Relaxed structures: amorphous SiO2/HfO2 with an oxide layer of 75% W and 25% Cs

Each slab has the added oxide between SiO2 below and HfO2 above. Learned potentials melted, quenched and relaxed it. DFT then relaxed only its middle, for up to 12 steps.

A slab (Cs2Hf24O115Si24W6), relaxed in r2SCAN:
171
Lattice="10.5 0 0 0 10.5 0 0 0 31" pbc="T T F"
O 2.996 5.014 5.249
O 5.246 6.572 5.59
O 5.366 3.873 5.65
Si 4.455 5.193 5.952
O 0.257 4.085 6.214
O 7.318 8.254 6.185
Si 1.819 4.564 6.317
O 7.016 1.911 6.389
O 10.146 8.079 6.539
Si 5.887 7.631 6.675
O 3.101 0.407 6.77
O 2.465 3.141 6.838
Si 5.922 2.995 6.91
O 4.772 8.794 6.928
O 1.563 6.036 6.98
Si 8.675 8.676 7.022
O 8.685 10.321 7.071
Si 8.118 1.306 7.423
Si 0.922 7.451 7.419
O 2.119 8.527 7.356
Si 3.167 1.871 7.518
O 9.255 2.443 7.534
Si 3.418 9.474 7.503
O 4.248 5.209 7.61
O 4.739 2.2 7.666
Si 10.026 3.853 7.667
O 6.521 4.073 8.001
O 6.17 6.789 8.048
O 9.201 5.213 8.067
O 8.483 7.932 8.448
Si 5.619 5.339 8.52
O 7.323 1.287 8.837
O 0.644 3.569 8.821
O 0.328 7.123 8.913
O 2.486 1.594 8.974
Si 9.276 6.598 8.966
O 3.622 9.763 9.106
O 0.295 0.793 9.85
Si 3.335 0.561 9.968
Si 0.336 2.449 10.029
O 5.116 5.802 9.991
O 4.762 1.254 10.229
Si 7.93 1.487 10.369
O 9.185 2.606 10.414
O 8.892 6.437 10.549
O 10.191 8.708 10.832
O 8.528 0.081 10.872
Si 10.097 10.3 10.961
O 5.652 3.769 11.077
O 1.366 2.831 11.241
O 2.618 0.077 11.306
Si 5.301 2.244 11.378
Si 4.807 5.113 11.42
O 6.839 1.727 11.554
O 3.227 4.692 11.589
Si 9.568 7.456 11.648
Si 2.652 3.294 12.174
O 3.967 2.315 12.315
O 0.33 6.685 12.327
O 0.261 0.149 12.399
O 5.305 5.909 12.714
Si 1.825 10.262 12.67
O 8.607 7.914 12.896
O 1.952 8.683 13.02
Cs 8.949 4.008 13.141
O 2.075 3.305 13.675
O 2.353 0.706 13.846
W 1.045 7.307 13.997
O 6.194 3.896 14.232
Si 5.834 5.416 14.233
O 2.168 6.117 14.376
O 7.222 6.319 14.47
Si 8.405 7.397 14.486
O 9.906 6.711 14.725
O 10.492 1.97 14.788
W 1.688 2.044 15.046
O 4.713 5.939 15.333
O 1.108 8.543 15.442
O 8.229 8.428 15.709
Cs 7.407 1.769 15.893
O 5.484 8.37 15.944
O 3.53 1.995 16.062
O 1.498 3.679 16.146
O 1.496 0.494 16.225
O 9.197 4.38 16.231
Si 4.611 7.111 16.446
O 3.117 7.718 16.849
W 2.026 9.336 16.877
W 0.116 4.263 17.199
Hf 6.929 8.305 17.296
O 3.535 10.232 17.512
W 3.906 1.622 17.802
O 5.559 6.681 17.761
O 5.453 2.498 18.041
O 0.449 5.85 17.981
O 6.343 9.961 18.006
O 10.387 2.787 18.192
O 0.873 9.358 18.177
O 2.646 2.524 18.553
O 7.209 7.908 19.454
O 4.39 0.818 19.698
O 7.095 4.519 19.731
O 9.709 0.329 19.799
O 1.818 4.52 19.885
O 4.594 4.545 19.85
O 4.67 8.039 19.926
O 9.915 8.053 19.891
O 1.588 0.761 20.001
O 6.978 1.096 19.951
O 9.873 4.505 20.02
Hf 5.82 6.24 19.952
O 1.812 8.071 19.957
Hf 5.939 9.77 19.997
Hf 0.74 2.806 20.118
Hf 5.961 2.868 20.127
Hf 0.658 6.221 20.149
W 0.626 9.639 20.316
Hf 8.469 0.98 21.323
Hf 3.268 4.5 21.346
Hf 8.429 4.56 21.346
Hf 8.468 7.934 21.294
Hf 3.231 0.932 21.391
Hf 3.312 7.963 21.393
O 7.294 6.3 21.476
O 7.401 9.651 21.478
O 2.2 2.698 21.561
O 7.435 2.81 21.614
O 2.132 6.241 21.601
O 9.973 2.5 21.697
O 4.697 2.66 21.749
O 2.016 9.687 21.712
O 4.657 6.232 21.772
O 9.871 6.283 21.801
O 4.618 9.795 21.801
O 10.001 9.623 21.854
O 3.518 0.968 23.477
O 8.769 0.968 23.467
O 3.519 4.446 23.476
O 8.77 4.445 23.468
O 3.532 7.956 23.473
O 8.783 7.956 23.463
O 0.799 0.958 23.673
O 6.047 0.958 23.672
O 0.8 4.452 23.674
O 6.048 4.452 23.672
O 0.81 7.955 23.664
O 6.058 7.956 23.66
Hf 10.196 6.203 23.95
Hf 10.195 9.705 23.948
Hf 4.931 2.705 23.963
Hf 10.183 2.704 23.957
Hf 4.943 6.204 23.954
Hf 4.943 9.706 23.956
Hf 7.533 7.954 25.048
Hf 2.273 0.956 25.064
Hf 7.526 0.957 25.055
Hf 2.275 4.451 25.063
Hf 7.526 4.451 25.056
Hf 2.281 7.954 25.057
O 3.569 2.707 25.445
O 8.82 2.706 25.436
O 3.577 6.204 25.427
O 8.828 6.204 25.419
O 3.577 9.707 25.428
O 8.828 9.708 25.417
O 1.125 2.704 25.486
O 6.378 2.706 25.485
O 1.136 6.208 25.481
O 6.388 6.209 25.477
O 1.135 9.701 25.48
O 6.389 9.703 25.478

A slab (Cs2Hf24O115Si24W6), relaxed in r2SCAN:
171
Lattice="10.5 0 0 0 10.5 0 0 0 31" pbc="T T F"
O 10.183 8.895 5.325
O 0.717 1.18 5.549
O 9.416 6.224 5.597
O 10.373 3.712 5.674
O 7.665 4.291 5.946
O 4.187 0.811 6.043
Si 0.645 10.102 6.021
O 5.076 3.48 6.088
Si 9.2 7.764 6.091
O 7.568 8.087 6.145
O 2.51 2.918 6.225
O 2.205 9.547 6.176
Si 9.216 4.729 6.25
Si 0.905 2.618 6.351
O 4.89 8.663 6.498
Si 3.995 2.358 6.617
Si 6.223 4.49 6.694
O 5.842 6.102 6.656
Si 3.746 9.859 6.717
Si 6.169 7.696 6.954
O 10.27 10.38 7.354
O 9.73 7.758 7.626
O 9.373 4.705 7.88
O 0.59 2.769 7.971
O 4.166 2.169 8.238
O 6.368 3.982 8.222
O 3.679 10.112 8.337
Si 9.988 9.17 8.368
O 6.127 0.39 8.519
O 6.428 7.874 8.578
Si 10.389 3.931 8.893
Si 4.596 0.791 9
O 0.977 9.071 8.988
O 8.571 9.499 9.045
Si 7.279 10.277 9.608
Si 5.988 4.71 9.651
O 0.661 5.081 9.683
O 4.463 5.365 9.74
O 9.446 3.091 9.921
O 2.927 7.503 9.959
O 6.946 5.969 10.092
Si 6.45 7.558 10.16
Si 1.578 8.319 10.334
O 7.796 1.059 10.467
O 10.421 0.748 10.638
O 4.588 1.035 10.591
O 5.924 3.446 10.68
O 6.821 9.096 10.666
Si 9.188 1.812 10.822
Si 3.903 6.503 10.763
O 0.711 7.214 11.135
O 3.321 3.23 11.204
Si 0.159 5.609 11.205
O 5.167 7.431 11.154
Si 4.764 2.508 11.296
O 1.927 9.625 11.314
Si 0.942 0.319 11.818
O 9.238 5.641 11.802
O 1.011 4.378 12.002
O 3.311 6.046 12.23
Si 2.084 3.242 12.274
O 1.651 1.665 12.388
O 9.226 2.204 12.386
O 5.175 2.188 12.836
O 0.058 10.111 13.001
O 8.099 8.433 13.26
O 5.232 4.788 13.464
Cs 4.75 9.598 13.516
Si 3.653 5.172 13.562
O 2.8 3.771 13.657
Si 8.546 2.215 13.844
O 7.374 3.311 13.771
Si 5.772 3.298 13.893
O 7.915 0.678 14.036
W 9.047 9.683 13.968
Cs 8.626 5.927 14.667
O 9.587 2.448 15.034
O 3.294 5.853 15.011
O 2.098 0.246 15.105
O 5.341 2.976 15.38
O 9.549 9.122 15.503
O 0.665 4.848 15.859
W 2.311 4.826 16.319
O 7.543 2.151 16.412
O 4.248 1.058 16.49
O 2.815 3.115 16.485
W 2.395 1.108 16.551
O 7.185 8.125 16.797
O 0.717 1.923 16.879
W 9.392 2.216 17.028
W 5.829 2.044 17.059
O 2.358 5.446 17.938
O 2.225 10.452 17.909
O 9.124 0.803 18.047
O 9.252 3.678 17.956
O 6.149 0.617 18.051
O 5.636 3.337 18.195
O 5.951 6.099 18.239
W 6.692 7.732 18.397
O 5.208 8.677 18.88
O 7.998 6.802 19.581
O 7.575 9.18 19.631
O 3.742 3.729 19.786
O 0.4 9.223 19.831
O 3.979 0.827 19.906
O 0.483 1.232 19.883
O 0.508 3.934 19.884
Hf 5.462 4.853 19.906
O 0.484 6.419 19.905
O 7.443 4.213 20.024
O 3.925 6.274 19.974
Hf 2.059 10.456 19.996
O 7.507 1.212 20.109
Hf 9.298 5.065 20.148
Hf 5.862 10.457 20.082
Hf 2.181 5.08 20.217
Hf 9.271 10.479 20.151
O 2.524 8.816 21.104
Hf 0.532 7.785 21.308
Hf 3.908 2.372 21.369
Hf 0.487 2.546 21.429
Hf 4.127 7.598 21.42
Hf 7.597 7.766 21.407
Hf 7.428 2.663 21.453
O 5.576 3.573 21.542
O 5.743 8.882 21.457
O 9.225 8.926 21.618
O 2.232 3.632 21.732
O 9.248 3.657 21.651
O 5.877 6.305 21.683
O 2.192 1.052 21.806
O 9.205 6.34 21.815
O 5.684 1.087 21.852
O 9.334 1.102 21.861
O 2.216 6.382 21.867
O 0.501 2.228 23.502
O 3.995 2.226 23.5
O 7.495 2.224 23.5
O 0.506 7.478 23.499
O 3.994 7.476 23.498
O 7.498 7.473 23.496
O 0.496 4.949 23.693
O 3.992 4.948 23.697
O 7.494 4.946 23.693
O 0.497 10.199 23.699
O 3.997 10.199 23.7
O 7.495 10.196 23.694
Hf 2.247 0.814 23.986
Hf 5.745 0.812 23.985
Hf 9.245 0.811 23.985
Hf 2.244 6.066 23.983
Hf 5.743 6.061 23.979
Hf 9.244 6.061 23.981
Hf 0.495 3.478 25.086
Hf 3.991 3.476 25.085
Hf 7.492 3.475 25.085
Hf 0.498 8.727 25.087
Hf 3.996 8.725 25.085
Hf 7.495 8.722 25.083
O 2.245 2.184 25.458
O 5.743 2.179 25.458
O 9.241 2.179 25.457
O 2.241 4.626 25.512
O 5.744 4.62 25.506
O 9.243 4.622 25.508
O 2.245 7.432 25.459
O 5.747 7.427 25.452
O 9.246 7.429 25.452
O 2.247 9.874 25.515
O 5.747 9.869 25.51
O 9.244 9.871 25.511

A slab (Cs2Hf24O115Si24W6), relaxed in r2SCAN:
171
Lattice="10.5 0 0 0 10.5 0 0 0 31" pbc="T T F"
O 1.71 0.561 5.335
O 2.025 3.406 5.463
O 2.77 6.049 5.725
O 9.518 6.581 5.715
O 8.828 3.955 5.774
O 4.935 7.755 5.838
O 2.35 8.626 5.843
O 10.242 9.147 5.809
Si 1.447 2 6.056
O 10.325 1.927 6.179
Si 1.227 9.735 6.179
O 7.623 1.511 6.284
Si 3.375 7.465 6.294
Si 2.111 4.739 6.439
O 7.717 8.217 6.39
Si 9.323 7.994 6.497
Si 8.882 2.516 6.551
Si 9.522 5.212 6.558
Si 6.15 8.318 6.81
O 0.576 4.932 6.938
O 5.924 9.937 6.902
Si 6.875 0.625 7.45
O 2.175 1.933 7.514
O 3.033 4.495 7.735
O 1.116 10.161 7.768
O 8.635 5.38 7.925
O 3.365 7.484 7.919
O 9.944 7.774 8.004
O 8.842 2.826 8.149
O 5.944 7.46 8.19
O 8.086 10.448 8.295
O 5.98 1.523 8.442
Si 1.67 0.915 8.666
Si 8.258 4.146 8.901
Si 4.543 7.228 9.008
O 6.67 3.954 9.124
Si 3.394 4.425 9.298
Si 5.805 2.657 9.576
O 4.276 3.114 9.608
Si 10.27 8.034 9.558
O 2.778 0.306 9.667
O 0.762 1.873 9.653
O 4.247 5.764 9.655
Si 8.49 10.299 9.839
O 9.92 9.581 9.907
O 1.287 7.837 10.146
O 2.067 4.18 10.208
O 4.584 8.319 10.18
O 8.904 4.306 10.343
O 9.334 7.104 10.516
O 8.588 1.199 10.635
O 7.381 9.373 10.588
Si 1.332 2.867 10.839
O 6.198 2.087 11.049
Si 2.672 0.397 11.295
O 2.346 1.922 11.715
Si 1.584 8.248 11.72
Si 4.397 8.713 11.731
Si 7.555 1.637 11.823
O 1.504 9.882 11.844
O 0.225 3.406 11.869
Si 9.243 4.048 11.894
O 4.058 10.303 11.857
Si 9.407 7.054 12.144
O 3.086 7.846 12.202
Si 7.22 9.21 12.201
O 8.215 2.943 12.541
O 5.784 8.555 12.536
O 9.203 5.512 12.618
O 0.405 7.559 12.602
O 7.378 0.275 12.747
O 8.382 8.192 12.745
O 6.475 5.928 13.736
O 10.417 2.958 14.71
Cs 10.142 10.21 14.731
O 5.4 3.639 14.849
W 6.396 5.01 15.19
O 2.181 8.713 15.213
Cs 2.579 4.484 15.557
O 8.157 4.506 15.645
O 8.112 1.802 15.94
W 9.38 3.111 16.078
O 5.54 6.013 16.426
W 2.194 8.341 16.897
O 0.882 7.013 16.992
O 3.373 2.132 17.155
O 6.029 1.105 17.328
O 10.121 1.764 17.295
O 10.265 4.275 17.302
O 3.507 7.2 17.304
O 8.408 9.599 17.384
O 3.644 9.829 17.424
O 1.118 9.517 17.84
W 4.341 0.917 17.889
Hf 8.087 1.015 17.912
O 8.411 7.084 17.901
O 6.188 4.31 18.168
Hf 4.856 6.103 18.428
Hf 10.191 6.124 18.392
O 5.9 8.065 18.416
O 8.326 2.918 18.618
W 7.578 8.509 18.653
O 3.508 4.83 18.839
Hf 0.078 2.814 19.1
O 7.057 10.401 19.408
O 0.864 4.782 19.476
O 9.675 0.744 19.626
O 1.603 1.497 19.625
W 7.198 4.174 19.612
O 4.416 1.161 19.709
O 8.72 5.179 19.657
O 0.173 7.602 19.675
Hf 0.853 9.934 19.773
O 3.481 7.073 20.098
O 6.192 5.754 20.197
O 7.978 8.126 20.396
Hf 2.469 5.28 20.511
O 6.631 2.761 20.631
O 2.544 9.687 20.808
O 9.877 2.983 20.92
Hf 6.209 0.697 21.119
Hf 2.893 1.663 21.338
O 2.946 3.585 21.299
O 5.399 8.957 21.456
O 10.244 9.46 21.455
Hf 9.978 7.514 21.639
Hf 9.784 1.237 21.709
Hf 6.462 7.205 21.724
Hf 3.495 8.181 21.733
O 1.282 6.54 21.978
O 7.918 0.721 22.159
O 4.594 0.972 22.211
O 1.208 1.052 22.236
O 8.28 6.468 22.23
O 4.672 6.474 22.26
O 9.923 2.303 23.845
O 2.938 7.548 23.846
O 9.928 7.549 23.841
O 2.929 2.299 23.851
O 6.43 2.306 23.856
O 6.445 7.554 23.85
O 2.935 5.02 24.047
O 9.933 5.021 24.043
O 2.937 10.272 24.038
O 6.435 10.276 24.046
O 9.931 10.275 24.035
O 6.434 5.027 24.053
Hf 1.182 0.888 24.324
Hf 4.685 0.891 24.337
Hf 8.182 0.895 24.33
Hf 1.184 6.134 24.328
Hf 4.685 6.139 24.335
Hf 8.187 6.142 24.332
Hf 2.93 3.549 25.439
Hf 6.431 3.556 25.443
Hf 9.93 3.55 25.434
Hf 2.936 8.802 25.429
Hf 6.44 8.804 25.435
Hf 9.934 8.803 25.425
O 1.175 2.254 25.799
O 4.677 2.257 25.812
O 8.183 2.261 25.808
O 1.184 7.506 25.794
O 4.69 7.507 25.805
O 8.194 7.51 25.807
O 1.185 9.948 25.849
O 1.181 4.697 25.862
O 4.679 4.7 25.867
O 8.184 4.705 25.863
O 4.685 9.948 25.859
O 8.187 9.954 25.857

A slab (Cs2Hf24O115Si24W6), relaxed in r2SCAN:
171
Lattice="10.5 0 0 0 10.5 0 0 0 31" pbc="T T F"
O 8.546 9.016 5.36
O 9.991 1.163 5.557
O 8.214 6.169 5.59
O 1.482 3.083 5.985
O 9.409 3.753 6.002
Si 7.879 7.685 6.123
Si 9.007 10.452 6.111
O 6.736 4.058 6.186
O 7.59 0.715 6.328
Si 10.462 2.546 6.346
O 2.165 5.665 6.269
O 6.249 7.796 6.279
Si 8.198 4.75 6.432
O 4.088 3.887 6.606
O 3.49 7.952 6.572
Si 2.477 4.132 6.753
O 5.176 10.099 6.794
Si 4.969 8.501 7.016
Si 5.566 3.624 7.234
Si 2.273 7.023 7.167
O 0.841 7.789 7.216
Si 6.334 0.602 7.346
O 9.816 9.944 7.436
O 5.664 2.043 7.547
O 8.616 7.689 7.561
O 10.492 2.224 7.928
Si 10.016 8.405 7.937
O 8.33 4.993 8.049
O 2.137 4.033 8.338
O 5.89 4.426 8.633
O 4.992 8.235 8.605
O 6.987 0.029 8.711
O 2.608 6.528 8.692
Si 7.31 4.896 9.313
Si 0.076 1.687 9.429
O 1.003 0.363 9.456
Si 2.518 5.116 9.49
O 10.113 8.159 9.512
O 9.077 1.276 9.81
O 2.559 8.887 9.867
Si 4.175 8.626 9.971
Si 7.749 0.433 10.075
O 3.839 4.564 10.224
O 7.812 3.675 10.279
O 7.339 6.165 10.32
O 0.643 2.671 10.567
O 1.329 5.164 10.6
Si 1.58 9.933 10.634
O 4.732 10.025 10.629
O 8.211 9.572 10.809
O 4.373 7.362 10.938
Si 9.524 8.641 10.925
O 6.86 1.334 11.082
O 4.224 2.128 11.29
Si 7.121 2.876 11.515
Si 1.176 3.843 11.555
O 0.337 9.359 11.556
O 2.438 0.269 11.693
Si 4.029 0.604 11.66
Si 4.129 3.844 11.677
Si 7.7 6.497 11.884
O 9.003 7.473 11.902
O 5.826 3.707 11.974
O 2.568 3.572 12.307
Si 4.769 6.827 12.403
O 6.374 7.09 12.57
O 0.043 4.094 12.674
O 4.252 5.341 12.654
O 8.187 2.785 12.786
O 8.191 5.317 12.864
O 4.471 0.123 13.191
Si 9.077 4.053 13.279
O 4.083 7.894 13.46
W 3.711 9.426 14.44
O 2.022 9.474 14.368
Cs 9.448 9.466 14.629
O 9.303 4.049 14.914
Cs 5.344 3.396 14.991
O 6.512 10.192 15.415
O 3.96 0.447 15.733
O 7.474 7.199 15.712
O 4.252 8.529 16.044
O 2.829 3.377 16.26
W 5.397 10.379 16.745
W 9.165 3.995 16.763
O 0.791 5.043 16.817
O 7.557 3.442 16.864
O 1.615 7.748 17.076
W 7.626 7.433 17.406
O 10.15 2.704 17.49
W 2.342 4.411 17.543
O 9.317 8.106 17.467
O 5.949 1.347 17.572
O 3.722 5.737 17.562
O 6.616 8.958 17.629
O 8.992 5.61 17.683
O 6.352 6.104 17.919
Hf 3.405 7.849 17.873
Hf 0.311 6.757 18.156
O 5.007 3.65 18.293
O 4.451 9.633 18.361
O 1.996 3.228 18.91
O 1.721 5.711 19.12
W 5.246 5.192 19.167
Hf 6.325 2.296 19.447
O 8.397 2.786 19.438
O 9.694 0.328 19.485
O 2.251 8.352 19.5
Hf 0.088 2.163 19.574
O 4.654 7.23 19.64
O 7.473 7.754 19.607
O 6.952 0.396 19.761
O 1.679 0.717 19.823
O 10.217 7.583 19.937
Hf 5.987 9.145 19.863
O 6.574 4.471 20.132
Hf 0.597 9.493 20.19
O 4.662 1.763 20.388
O 10.459 4.198 20.41
O 3.942 4.905 20.407
Hf 1.974 4.442 20.837
Hf 8.456 0.587 21.226
Hf 3.193 0.823 21.198
Hf 8.566 3.912 21.2
Hf 3.22 7.797 21.202
O 4.451 9.447 21.158
Hf 8.626 7.713 21.25
O 9.819 2.072 21.458
O 7.217 2.347 21.678
O 2.121 2.535 21.669
O 8.035 5.86 21.664
O 7.201 9.257 21.681
O 1.975 9.403 21.744
O 9.754 9.472 21.654
O 1.96 6.196 21.753
O 3.223 0.669 23.365
O 8.475 0.671 23.373
O 3.222 4.173 23.366
O 8.472 4.175 23.373
O 3.224 7.672 23.365
O 8.475 7.67 23.372
O 0.696 0.676 23.564
O 5.947 0.678 23.564
O 0.694 4.176 23.562
O 5.947 4.178 23.565
O 0.696 7.675 23.564
O 5.948 7.678 23.566
Hf 1.81 2.427 23.849
Hf 1.811 5.926 23.85
Hf 1.812 9.426 23.85
Hf 7.062 2.427 23.856
Hf 7.062 5.927 23.858
Hf 7.063 9.427 23.857
Hf 4.474 0.675 24.95
Hf 9.727 0.676 24.957
Hf 4.475 4.176 24.951
Hf 9.727 4.176 24.956
Hf 4.475 7.676 24.951
Hf 9.727 7.675 24.956
O 3.18 2.424 25.32
O 8.431 2.427 25.329
O 3.182 5.927 25.321
O 8.432 5.928 25.332
O 3.181 9.424 25.323
O 8.433 9.423 25.331
O 0.373 2.427 25.377
O 5.621 2.426 25.378
O 0.375 5.925 25.376
O 5.622 5.926 25.379
O 0.374 9.427 25.376
O 5.621 9.428 25.378

A slab (Cs2Hf24O115Si24W6), relaxed in r2SCAN:
171
Lattice="10.5 0 0 0 10.5 0 0 0 31" pbc="T T F"
O 1.194 2.421 5.295
O 9.444 0.815 5.654
O 3.773 2.955 5.72
O 1.853 4.984 5.677
O 1.628 7.661 5.772
O 5.391 8.342 5.929
Si 2.246 3.444 6.012
O 3.962 6.274 5.999
O 7.312 9.922 5.953
O 5.031 0.62 6.069
Si 0.433 1.247 6.117
O 1.341 10.381 6.074
O 9.752 8.802 6.243
Si 2.404 6.354 6.367
O 6.418 5.698 6.5
Si 0.856 8.887 6.511
Si 5.823 9.786 6.542
Si 8.786 10.09 6.506
Si 4.861 2.137 6.627
O 6.269 3.005 6.639
Si 5.295 6.881 6.642
Si 6.443 4.4 7.492
O 0.125 1.775 7.62
O 2.088 3.343 7.611
O 2.34 6.485 7.997
O 1.108 8.76 8.108
O 8.699 10.322 8.121
O 4.353 1.982 8.178
O 5.27 7.155 8.244
O 5.719 9.681 8.171
O 5.158 4.375 8.487
O 7.704 4.504 8.523
Si 0.986 2.712 8.6
Si 1.553 7.498 9.01
Si 5.941 8.342 9.1
O 0.121 3.906 9.247
Si 4.574 3.102 9.317
O 7.541 8.321 9.4
O 0.323 6.616 9.576
Si 8.304 9.762 9.554
O 1.473 1.716 9.763
O 3.234 3.69 9.978
O 7.3 0.332 10.242
Si 7.759 4.433 10.196
Si 0.116 5.168 10.26
O 2.376 8.094 10.263
O 9.633 9.568 10.448
O 5.445 2.325 10.469
O 5.191 8.453 10.514
O 7.96 2.864 10.616
O 9.084 5.189 10.799
O 6.411 5.019 10.88
Si 6.877 1.723 10.962
Si 1.654 1.365 11.308
O 1.344 4.95 11.336
O 2.636 0.077 11.386
Si 2.735 4.085 11.463
Si 2.348 8.983 11.617
O 0.248 0.927 12.009
Si 10.104 9.921 11.954
O 2.281 2.634 12.125
Si 5.134 8.225 12.116
O 3.967 4.793 12.188
O 0.852 8.913 12.296
Si 5.611 5.147 12.364
O 6.884 1.292 12.538
O 5.589 6.78 12.582
O 3.576 8.497 12.553
O 6.132 9.287 12.831
O 8.773 9.874 12.87
Si 7.262 10.366 13.207
O 6.307 4.378 13.512
Cs 2.851 1.44 14.821
O 7.206 10.489 14.844
Cs 8.449 5.624 14.913
O 10.162 8.562 15.088
O 9.692 0.737 15.879
O 2.904 4.286 15.931
W 10.187 9.665 16.411
O 5.175 0.678 16.506
O 5.849 8.604 16.643
W 6.667 10.147 16.572
O 1.496 10.01 16.761
O 8.345 9.248 17.188
W 3.563 4.411 17.51
O 4.486 5.987 17.646
O 4.444 2.879 17.813
O 9.016 6.557 17.944
O 3.91 9.555 18.125
O 10.421 8.787 18.235
O 6.806 0.497 18.292
Hf 4.818 7.809 18.537
Hf 4.754 0.91 18.596
O 2.175 4.318 18.634
Hf 1.89 9.429 18.671
O 6.867 7.795 18.916
W 8.674 7.968 18.855
O 2.505 7.573 18.978
O 2.692 0.942 19.292
O 9.017 4.811 19.921
O 5.999 4.951 20.038
O 8.511 9.723 20.078
O 5.504 1.986 20.183
O 5.45 9.958 20.212
O 0.642 10.181 20.246
O 4.6 7.428 20.45
Hf 7.175 0.592 20.62
O 0.662 2.282 20.6
Hf 1.741 4.109 20.649
O 0.838 5.892 20.571
O 9.334 7.566 20.6
O 7.993 2.502 20.718
W 7.537 4.426 20.797
O 2.743 9.405 20.875
Hf 2.36 7.201 21.022
W 2.111 0.811 21.09
O 2.993 2.6 21.286
O 3.285 5.306 21.279
Hf 9.895 9.442 21.646
O 7.609 6.04 21.705
Hf 9.814 5.9 21.942
Hf 5.164 6.102 21.936
Hf 4.847 2.308 22.034
Hf 4.636 9.216 21.988
O 8.764 0.557 22.139
Hf 9.702 2.378 22.061
O 3.53 0.59 22.32
O 6.083 0.675 22.436
O 5.87 4.069 22.416
O 0.673 4.163 22.429
O 0.625 7.721 22.367
O 0.826 0.631 22.485
O 8.7 4.095 22.451
O 6.087 7.842 22.525
O 3.527 7.575 22.602
O 4.853 2.417 24.122
O 10.103 2.418 24.12
O 4.851 5.92 24.121
O 10.101 5.92 24.119
O 4.851 9.417 24.119
O 10.102 9.42 24.119
O 2.131 2.411 24.317
O 7.38 2.412 24.317
O 2.13 5.91 24.316
O 7.38 5.91 24.319
O 2.13 9.411 24.316
O 7.38 9.411 24.316
Hf 1.017 0.661 24.605
Hf 6.267 0.66 24.604
Hf 1.017 4.161 24.605
Hf 6.267 4.162 24.606
Hf 1.018 7.661 24.603
Hf 6.267 7.661 24.605
Hf 3.603 2.41 25.706
Hf 8.854 2.412 25.706
Hf 3.602 5.91 25.706
Hf 8.854 5.911 25.704
Hf 3.603 9.409 25.704
Hf 8.853 9.411 25.705
O 2.458 0.66 26.131
O 4.899 0.663 26.077
O 7.708 0.661 26.129
O 10.149 0.666 26.078
O 2.457 4.16 26.131
O 4.898 4.165 26.077
O 7.708 4.161 26.133
O 10.149 4.166 26.075
O 2.458 7.66 26.129
O 4.898 7.665 26.078
O 7.708 7.661 26.13
O 10.149 7.666 26.075
